Relaxed structures: I4/mcm Ta2Ni(211) on Pm-3m RbCaF3(100)

2 cells of Ta2Ni(211) on 4 of RbCaF3(100), with [11-3] along [010]; the film is strained by +5.0% and −2.2% in the plane and −0.5% along its normal. The learned potential PET-MAD placed the film on the substrate, for up to three pairs of terminations. DFT then relaxed up to 6 Å on each side of the interface, with the rest of the substrate held and the rest of the film rigid, and the same atoms of each slab alone.

The interface (20 Ca, 60 F, 20 Ni, 20 Rb and 40 Ta atoms), relaxed in r2SCAN+rVV10:
160
Lattice="-8.8753 0 0 -4.4376 -8.8753 0 0 0 48" pbc="T T F"
F -11.096 -6.653 7.307
F -6.658 -6.653 7.307
F -6.658 -2.215 7.307
F -2.22 -2.215 7.307
Rb -8.877 -4.439 7.526
Rb -4.439 -4.439 7.526
Rb -4.439 -0.001 7.526
Rb -0.002 -0.001 7.526
Ca -11.099 -6.658 9.509
F -8.879 -6.661 9.543
Ca -6.662 -6.658 9.509
F -4.442 -6.661 9.543
F -6.662 -4.438 9.546
F -2.224 -4.438 9.546
F -8.879 -2.223 9.543
Ca -6.662 -2.221 9.509
F -4.442 -2.223 9.543
Ca -2.224 -2.221 9.509
F -6.662 0 9.546
F -2.224 0 9.546
F -11.093 -6.654 11.742
F -6.656 -6.654 11.742
F -6.656 -2.216 11.742
F -2.218 -2.216 11.742
Rb -8.881 -4.441 11.773
Rb -4.444 -4.441 11.773
Rb -4.444 -0.004 11.773
Rb -0.006 -0.004 11.773
Ca -11.094 -6.657 13.957
F -8.875 -6.657 13.957
Ca -6.657 -6.657 13.957
F -4.438 -6.657 13.957
F -6.657 -4.438 13.957
F -2.219 -4.438 13.957
F -8.875 -2.219 13.957
Ca -6.657 -2.219 13.957
F -4.438 -2.219 13.957
Ca -2.219 -2.219 13.957
F -6.657 0 13.957
F -2.219 0 13.957
F -11.094 -6.657 16.176
F -6.657 -6.657 16.176
Rb -8.875 -4.438 16.176
Rb -4.438 -4.438 16.176
F -6.657 -2.219 16.176
F -2.219 -2.219 16.176
Rb -4.438 0 16.176
Rb 0 0 16.176
Ca -11.094 -6.657 18.395
F -8.875 -6.657 18.395
Ca -6.657 -6.657 18.395
F -4.438 -6.657 18.395
F -6.657 -4.438 18.395
F -2.219 -4.438 18.395
F -8.875 -2.219 18.395
Ca -6.657 -2.219 18.395
F -4.438 -2.219 18.395
Ca -2.219 -2.219 18.395
F -6.657 0 18.395
F -2.219 0 18.395
F -11.094 -6.657 20.614
F -6.657 -6.657 20.614
Rb -8.875 -4.438 20.614
Rb -4.438 -4.438 20.614
F -6.657 -2.219 20.614
F -2.219 -2.219 20.614
Rb -4.438 0 20.614
Rb 0 0 20.614
Ca -11.094 -6.657 22.832
F -8.875 -6.657 22.832
Ca -6.657 -6.657 22.832
F -4.438 -6.657 22.832
F -6.657 -4.438 22.832
F -2.219 -4.438 22.832
F -8.875 -2.219 22.832
Ca -6.657 -2.219 22.832
F -4.438 -2.219 22.832
Ca -2.219 -2.219 22.832
F -6.657 0 22.832
F -2.219 0 22.832
Rb -13.176 -8.84 24.915
Rb -4.544 -4.59 24.925
Rb -8.866 -4.309 24.889
Rb -4.584 -0.071 24.861
F -6.383 -6.859 25.041
F -6.893 -2.322 25.036
F -1.76 -2.09 25.038
F -11.456 -6.488 25.117
F -8.989 -6.554 26.315
F -4.317 -2.42 26.365
F -11.131 -8.82 26.863
Ca -7.044 -7.024 27.14
Ca -6.392 -2.176 27.211
Ca -2.155 -2.083 27.19
F -6.157 -4.873 27.316
Ca -10.913 -6.613 27.356
F -3.55 -0.256 27.462
F -5.432 -8.666 27.565
F -8.707 -2.999 27.578
F -2.507 -4.309 27.674
Ta -6.075 -4.979 29.431
Ta -3.921 -0.523 29.53
Ta -5.262 -8.37 29.683
Ta -8.641 -3.52 29.676
Ta -2.976 -3.966 29.789
Ta -11.23 -8.445 30.049
Ni -3.873 -6.235 30.204
Ni -1.66 -1.798 30.236
Ta -8.113 -6.807 30.275
Ta -5.918 -2.462 30.319
Ni -5.913 -6.589 31.506
Ni -3.715 -2.153 31.52
Ta -10.443 -5.798 31.605
Ta -8.227 -1.392 31.627
Ta -7.388 -4.416 32.039
Ta -9.598 -8.844 32.089
Ta -4.414 -4.554 32.197
Ta -2.205 -0.088 32.185
Ta -12.574 -7.619 32.496
Ta -10.333 -3.21 32.47
Ni -8.085 -6.814 32.752
Ni -5.859 -2.401 32.793
Ni -10.252 -7.205 33.89
Ni -8.043 -2.783 33.883
Ta -5.808 -6.472 34.109
Ta -3.574 -2.04 34.098
Ta -2.82 -5.151 34.393
Ta -0.621 -0.714 34.403
Ta -8.742 -5.169 34.576
Ta -6.538 -0.735 34.59
Ta -7.974 -8.275 34.882
Ta -5.756 -3.838 34.882
Ni -12.402 -7.533 35.093
Ni -10.184 -3.095 35.093
Ni -5.719 -7.902 36.25
Ni -3.501 -3.464 36.25
Ta -10.144 -7.157 36.499
Ta -7.925 -2.719 36.499
Ta -7.194 -5.792 36.806
Ta -4.976 -1.355 36.806
Ta -4.184 -5.877 36.898
Ta -1.965 -1.44 36.898
Ta -10.084 -4.514 37.252
Ta -7.865 -0.076 37.252
Ni -7.902 -8.211 37.454
Ni -5.683 -3.773 37.454
Ni -10.035 -8.541 38.777
Ta -5.634 -7.849 38.774
Ni -7.816 -4.103 38.777
Ta -3.416 -3.412 38.774
Ta -11.636 -6.536 39.12
Ta -8.573 -6.477 39.135
Ta -9.417 -2.099 39.12
Ta -6.355 -2.039 39.135
Ta -5.558 -5.241 39.429
Ta -3.34 -0.803 39.429
Ni -10.087 -4.505 39.813
Ni -7.868 -0.068 39.813
Ni -3.456 -4.844 40.755
Ni -1.237 -0.406 40.755

The strained slab of I4/mcm Ta2Ni(211) alone (20 Ni and 40 Ta atoms), relaxed in r2SCAN+rVV10:
60
Lattice="-8.8753 0 0 -4.4376 -8.8753 0 0 0 25.6" pbc="T T F"
Ta -6.177 -5.096 7.183
Ta -3.958 -0.658 7.183
Ta -5.351 -8.373 7.485
Ta -3.132 -3.936 7.485
Ta -11.088 -8.146 7.551
Ta -8.869 -3.708 7.551
Ta -8.265 -6.96 7.807
Ni -3.921 -6.27 7.845
Ta -6.047 -2.523 7.807
Ni -1.702 -1.833 7.845
Ni -6.014 -6.612 9.133
Ni -3.795 -2.174 9.133
Ta -10.448 -5.833 9.226
Ta -8.229 -1.396 9.226
Ta -7.462 -4.472 9.691
Ta -5.243 -0.034 9.691
Ta -4.475 -4.572 9.822
Ta -2.256 -0.135 9.822
Ta -12.611 -7.661 10.093
Ta -10.392 -3.224 10.093
Ni -8.155 -6.881 10.355
Ni -5.936 -2.443 10.355
Ni -10.323 -7.251 11.504
Ni -8.104 -2.813 11.504
Ta -5.879 -6.519 11.72
Ta -3.66 -2.081 11.72
Ta -2.889 -5.199 12.016
Ta -0.67 -0.761 12.016
Ta -8.815 -5.219 12.194
Ta -6.596 -0.781 12.194
Ta -8.05 -8.318 12.494
Ta -5.831 -3.88 12.494
Ni -12.478 -7.575 12.705
Ni -10.259 -3.138 12.705
Ni -5.795 -7.944 13.861
Ni -3.576 -3.507 13.861
Ta -10.22 -7.199 14.111
Ta -8.001 -2.762 14.111
Ta -7.27 -5.835 14.418
Ta -5.051 -1.397 14.418
Ta -4.26 -5.92 14.509
Ta -2.041 -1.482 14.509
Ta -10.16 -4.557 14.864
Ta -7.941 -0.119 14.864
Ni -7.978 -8.254 15.066
Ni -5.759 -3.816 15.066
Ni -10.11 -8.583 16.388
Ta -5.71 -7.892 16.385
Ni -7.891 -4.146 16.388
Ta -3.491 -3.454 16.385
Ta -11.712 -6.579 16.731
Ta -8.649 -6.519 16.746
Ta -9.493 -2.141 16.731
Ta -6.43 -2.082 16.746
Ta -5.634 -5.284 17.04
Ta -3.415 -0.846 17.04
Ni -10.162 -4.548 17.425
Ni -7.944 -0.11 17.425
Ni -3.531 -4.887 18.366
Ni -1.313 -0.449 18.366

The interface (20 Ca, 60 F, 20 Ni, 20 Rb and 40 Ta atoms), relaxed in r2SCAN+rVV10:
160
Lattice="-8.8753 0 0 -4.4376 -8.8753 0 0 0 46.08" pbc="T T F"
F -11.096 -6.653 6.64
F -6.658 -6.653 6.64
F -6.658 -2.215 6.64
F -2.22 -2.215 6.64
Rb -8.877 -4.439 6.859
Rb -4.439 -4.439 6.859
Rb -4.439 -0.001 6.859
Rb -0.002 -0.001 6.859
Ca -11.099 -6.658 8.842
Ca -6.662 -6.658 8.842
Ca -6.662 -2.221 8.842
Ca -2.224 -2.221 8.842
F -8.879 -6.661 8.875
F -4.442 -6.661 8.875
F -6.662 -4.438 8.879
F -2.224 -4.438 8.879
F -8.879 -2.223 8.875
F -4.442 -2.223 8.875
F -6.662 0 8.879
F -2.224 0 8.879
F -11.093 -6.654 11.074
F -6.656 -6.654 11.074
Rb -8.881 -4.441 11.105
Rb -4.444 -4.441 11.105
F -6.656 -2.216 11.074
F -2.218 -2.216 11.074
Rb -4.444 -0.004 11.105
Rb -0.006 -0.004 11.105
Ca -11.094 -6.657 13.29
F -8.875 -6.657 13.29
Ca -6.657 -6.657 13.29
F -4.438 -6.657 13.29
F -6.657 -4.438 13.29
F -2.219 -4.438 13.29
F -8.875 -2.219 13.29
Ca -6.657 -2.219 13.29
F -4.438 -2.219 13.29
Ca -2.219 -2.219 13.29
F -6.657 0 13.29
F -2.219 0 13.29
F -11.094 -6.657 15.509
F -6.657 -6.657 15.509
Rb -8.875 -4.438 15.509
Rb -4.438 -4.438 15.509
F -6.657 -2.219 15.509
F -2.219 -2.219 15.509
Rb -4.438 0 15.509
Rb 0 0 15.509
Ca -11.094 -6.657 17.727
F -8.875 -6.657 17.727
Ca -6.657 -6.657 17.727
F -4.438 -6.657 17.727
F -6.657 -4.438 17.727
F -2.219 -4.438 17.727
F -8.875 -2.219 17.727
Ca -6.657 -2.219 17.727
F -4.438 -2.219 17.727
Ca -2.219 -2.219 17.727
F -6.657 0 17.727
F -2.219 0 17.727
F -11.094 -6.657 19.946
F -6.657 -6.657 19.946
Rb -8.875 -4.438 19.946
Rb -4.438 -4.438 19.946
F -6.657 -2.219 19.946
F -2.219 -2.219 19.946
Rb -4.438 0 19.946
Rb 0 0 19.946
Ca -11.094 -6.657 22.165
F -8.875 -6.657 22.165
Ca -6.657 -6.657 22.165
F -4.438 -6.657 22.165
F -6.657 -4.438 22.165
F -2.219 -4.438 22.165
F -8.875 -2.219 22.165
Ca -6.657 -2.219 22.165
F -4.438 -2.219 22.165
Ca -2.219 -2.219 22.165
F -6.657 0 22.165
F -2.219 0 22.165
Rb -4.47 -4.438 24.229
Rb -4.389 -0.075 24.245
Rb -8.93 -4.4 24.253
F -2.272 -2.398 24.325
F -6.633 -1.845 24.336
Rb -8.805 -0.021 24.302
F -6.365 -6.976 24.43
F -11.283 -6.514 24.5
F -6.719 -4.526 25.857
F -8.825 -6.768 25.988
F -4.463 -2.256 26.027
F -8.903 -2.178 25.983
Ca -6.704 -2.428 26.472
Ca -2.273 -2.303 26.492
Ca -6.705 -6.601 26.625
Ca -10.868 -6.413 26.742
F -2.043 -0.13 27.038
F -4.044 -5.261 27.081
F -12.466 -7.994 27.196
F -10.327 -4.24 27.223
Ni -8.531 -5.875 29.017
Ta -4.241 -5.014 29.113
Ni -6.369 -1.344 29.081
Ta -2.03 -0.44 29.148
Ta -12.372 -8.22 29.25
Ta -10.063 -3.83 29.388
Ta -9.286 -8.245 29.615
Ta -6.998 -3.798 29.654
Ta -4.038 -2.399 29.85
Ni -10.846 -6.217 29.89
Ni -8.626 -1.733 29.856
Ta -6.298 -6.772 29.974
Ni -4.029 -6.547 31.199
Ni -1.831 -2.085 31.178
Ta -8.541 -5.749 31.48
Ta -6.267 -1.345 31.493
Ta -7.731 -8.837 31.785
Ta -5.473 -4.402 31.781
Ta -2.5 -4.5 31.862
Ta -0.303 -0.08 31.865
Ta -10.678 -7.574 32.196
Ta -8.477 -3.12 32.189
Ni -3.967 -2.377 32.429
Ni -6.196 -6.813 32.47
Ni -8.381 -7.183 33.625
Ni -6.155 -2.752 33.62
Ta -3.941 -6.443 33.808
Ta -1.726 -2.008 33.807
Ta -9.842 -5.101 34.149
Ta -7.623 -0.664 34.149
Ta -6.849 -5.138 34.274
Ta -4.63 -0.701 34.274
Ta -6.109 -8.239 34.595
Ta -3.89 -3.801 34.595
Ni -10.538 -7.511 34.792
Ni -8.319 -3.074 34.792
Ni -12.722 -7.874 35.974
Ni -10.503 -3.436 35.974
Ta -8.279 -7.114 36.208
Ta -6.061 -2.676 36.208
Ta -5.332 -5.768 36.52
Ta -3.113 -1.331 36.52
Ta -11.198 -5.851 36.608
Ta -8.979 -1.413 36.608
Ta -8.215 -4.468 36.982
Ta -5.996 -0.03 36.982
Ni -6.042 -8.19 37.152
Ni -3.823 -3.753 37.152
Ni -8.16 -8.49 38.476
Ta -12.684 -7.864 38.494
Ni -5.941 -4.053 38.476
Ta -10.465 -3.426 38.494
Ta -9.749 -6.461 38.785
Ta -6.682 -6.442 38.844
Ta -7.53 -2.023 38.785
Ta -4.463 -2.005 38.844
Ta -3.711 -5.257 39.117
Ta -1.492 -0.82 39.117
Ni -8.263 -4.454 39.462
Ni -6.044 -0.017 39.462

The strained slab of I4/mcm Ta2Ni(211) alone (20 Ni and 40 Ta atoms), relaxed in r2SCAN+rVV10:
60
Lattice="-8.8753 0 0 -4.4376 -8.8753 0 0 0 24" pbc="T T F"
Ni -8.563 -5.811 6.736
Ni -6.344 -1.373 6.736
Ta -4.204 -5.019 7.066
Ta -1.985 -0.581 7.066
Ta -12.29 -8.266 7.316
Ta -9.216 -8.254 7.348
Ta -10.071 -3.828 7.316
Ta -6.997 -3.816 7.348
Ta -6.295 -6.862 7.664
Ni -10.82 -6.227 7.682
Ta -4.076 -2.425 7.664
Ni -8.601 -1.789 7.682
Ni -4.064 -6.527 9.03
Ni -1.845 -2.09 9.03
Ta -8.523 -5.79 9.209
Ta -6.304 -1.353 9.209
Ta -7.758 -8.843 9.57
Ta -5.539 -4.405 9.57
Ta -2.517 -4.509 9.689
Ta -0.298 -0.071 9.689
Ta -10.689 -7.593 9.987
Ta -8.47 -3.155 9.988
Ni -6.227 -6.828 10.234
Ni -4.008 -2.391 10.234
Ni -8.403 -7.196 11.404
Ni -6.184 -2.759 11.404
Ta -3.972 -6.468 11.613
Ta -1.753 -2.03 11.613
Ta -9.868 -5.124 11.94
Ta -7.649 -0.686 11.94
Ta -6.874 -5.161 12.065
Ta -4.655 -0.723 12.065
Ta -6.134 -8.261 12.386
Ta -3.915 -3.824 12.386
Ni -10.564 -7.534 12.583
Ni -8.345 -3.096 12.583
Ni -12.747 -7.896 13.765
Ni -10.528 -3.458 13.765
Ta -8.305 -7.136 14
Ta -6.086 -2.699 14
Ta -5.357 -5.791 14.312
Ta -3.139 -1.353 14.312
Ta -11.223 -5.874 14.4
Ta -9.005 -1.436 14.4
Ta -8.241 -4.49 14.773
Ta -6.022 -0.052 14.773
Ni -6.068 -8.213 14.943
Ni -3.849 -3.775 14.943
Ni -8.185 -8.513 16.267
Ta -12.709 -7.886 16.285
Ni -5.966 -4.075 16.267
Ta -10.49 -3.449 16.285
Ta -9.775 -6.483 16.577
Ta -6.708 -6.465 16.636
Ta -7.556 -2.046 16.577
Ta -4.489 -2.027 16.636
Ta -3.736 -5.28 16.908
Ta -1.518 -0.842 16.908
Ni -8.289 -4.477 17.253
Ni -6.07 -0.039 17.253

The interface (20 Ca, 60 F, 20 Ni, 20 Rb and 40 Ta atoms), relaxed in r2SCAN+rVV10:
160
Lattice="-8.8753 0 0 -4.4376 -8.8753 0 0 0 46.08" pbc="T T F"
Ca -11.097 -6.657 6.775
F -8.879 -6.659 6.77
Ca -6.66 -6.657 6.775
F -4.441 -6.659 6.77
F -6.664 -4.438 6.765
F -2.227 -4.438 6.765
F -8.879 -2.222 6.77
Ca -6.66 -2.22 6.775
F -4.441 -2.222 6.77
Ca -2.222 -2.22 6.775
F -6.664 -0.001 6.765
F -2.227 -0.001 6.765
F -11.093 -6.657 8.933
F -6.655 -6.657 8.933
Rb -8.879 -4.438 8.912
Rb -4.441 -4.438 8.912
F -6.655 -2.219 8.933
F -2.218 -2.219 8.933
Rb -4.441 0 8.912
Rb -0.003 0 8.912
Ca -11.094 -6.657 11.155
F -8.875 -6.657 11.155
Ca -6.657 -6.657 11.155
F -4.438 -6.657 11.155
F -6.657 -4.438 11.155
F -2.219 -4.438 11.155
F -8.875 -2.219 11.155
Ca -6.657 -2.219 11.155
F -4.438 -2.219 11.155
Ca -2.219 -2.219 11.155
F -6.657 0 11.155
F -2.219 0 11.155
F -11.094 -6.657 13.374
F -6.657 -6.657 13.374
Rb -8.875 -4.438 13.374
Rb -4.438 -4.438 13.374
F -6.657 -2.219 13.374
F -2.219 -2.219 13.374
Rb -4.438 0 13.374
Rb 0 0 13.374
Ca -11.094 -6.657 15.593
F -8.875 -6.657 15.593
Ca -6.657 -6.657 15.593
F -4.438 -6.657 15.593
F -6.657 -4.438 15.593
F -2.219 -4.438 15.593
F -8.875 -2.219 15.593
Ca -6.657 -2.219 15.593
F -4.438 -2.219 15.593
Ca -2.219 -2.219 15.593
F -6.657 0 15.593
F -2.219 0 15.593
F -11.094 -6.657 17.812
F -6.657 -6.657 17.812
Rb -8.875 -4.438 17.812
Rb -4.438 -4.438 17.812
F -6.657 -2.219 17.812
F -2.219 -2.219 17.812
Rb -4.438 0 17.812
Rb 0 0 17.812
Ca -11.094 -6.657 20.031
F -8.875 -6.657 20.031
Ca -6.657 -6.657 20.031
F -4.438 -6.657 20.031
F -6.657 -4.438 20.031
F -2.219 -4.438 20.031
F -8.875 -2.219 20.031
Ca -6.657 -2.219 20.031
F -4.438 -2.219 20.031
Ca -2.219 -2.219 20.031
F -6.657 0 20.031
F -2.219 0 20.031
Rb -8.878 -8.828 22.183
Rb -4.451 -8.85 22.191
Rb -8.876 -4.469 22.191
Rb -4.42 -4.455 22.184
F -6.721 -2.164 22.181
F -2.251 -2.105 22.239
F -6.711 -6.743 22.305
F -10.957 -6.649 22.293
F -4.383 -6.624 24.214
F -2.203 -4.394 24.222
F -4.473 -2.198 24.217
F -6.705 -4.466 24.276
F -8.936 -2.195 24.272
Ca -6.699 -2.212 24.332
F -11.082 -8.816 24.417
Ca -2.273 -2.211 24.431
F -8.826 -6.656 24.648
Ca -6.567 -6.67 24.559
Ca -11.075 -6.57 24.553
F -2.18 -0.002 24.552
Rb -8.942 -4.249 26.279
Rb -4.655 -4.237 26.26
Rb -8.7 -0.245 26.306
Rb -4.472 -0.178 26.254
F -6.811 -2.34 26.468
F -5.53 -6.803 26.845
F -2.598 -2.383 26.791
F -11.271 -5.729 26.884
Ni -7.174 -3.21 28.822
Ni -9.486 -7.577 28.924
Ta -5.281 -6.845 28.942
Ta -11.162 -5.617 29.021
Ta -2.809 -2.428 28.953
Ta -7.953 -5.61 29.517
Ta -8.685 -1.256 29.542
Ta -5.636 -1.177 29.525
Ni -11.751 -7.989 29.72
Ta -7.21 -8.744 29.785
Ta -4.934 -4.272 29.783
Ni -9.516 -3.643 29.771
Ni -4.953 -8.361 31.095
Ni -2.702 -3.981 31.057
Ta -9.404 -7.65 31.329
Ta -7.166 -3.202 31.32
Ta -3.395 -6.369 31.7
Ta -6.396 -6.263 31.651
Ta -4.146 -1.857 31.654
Ta -1.194 -1.942 31.786
Ta -9.356 -4.993 32.068
Ta -7.122 -0.566 32.083
Ni -7.087 -8.676 32.323
Ni -4.858 -4.255 32.316
Ni -7.042 -4.614 33.491
Ni -4.826 -0.184 33.488
Ta -4.832 -8.31 33.688
Ta -2.608 -3.877 33.685
Ta -10.725 -6.971 34.025
Ta -8.506 -2.533 34.025
Ta -7.732 -7.008 34.149
Ta -5.513 -2.57 34.149
Ta -4.773 -5.671 34.47
Ta -2.554 -1.233 34.47
Ni -9.202 -4.943 34.667
Ni -6.984 -0.505 34.667
Ni -11.386 -5.305 35.85
Ni -9.167 -0.868 35.85
Ta -6.944 -4.546 36.084
Ta -4.725 -0.108 36.084
Ta -6.215 -7.638 36.396
Ta -3.996 -3.2 36.396
Ta -12.081 -7.721 36.484
Ta -9.862 -3.283 36.484
Ta -9.098 -6.337 36.857
Ta -6.879 -1.9 36.857
Ni -4.707 -5.622 37.028
Ni -2.488 -1.185 37.028
Ni -6.824 -5.922 38.352
Ta -11.348 -5.296 38.37
Ni -4.605 -1.485 38.352
Ta -9.129 -0.858 38.37
Ta -10.632 -8.33 38.661
Ta -7.565 -8.312 38.72
Ta -8.413 -3.893 38.661
Ta -5.347 -3.874 38.72
Ta -4.594 -7.127 38.993
Ta -2.375 -2.689 38.993
Ni -9.146 -6.324 39.337
Ni -6.927 -1.886 39.337
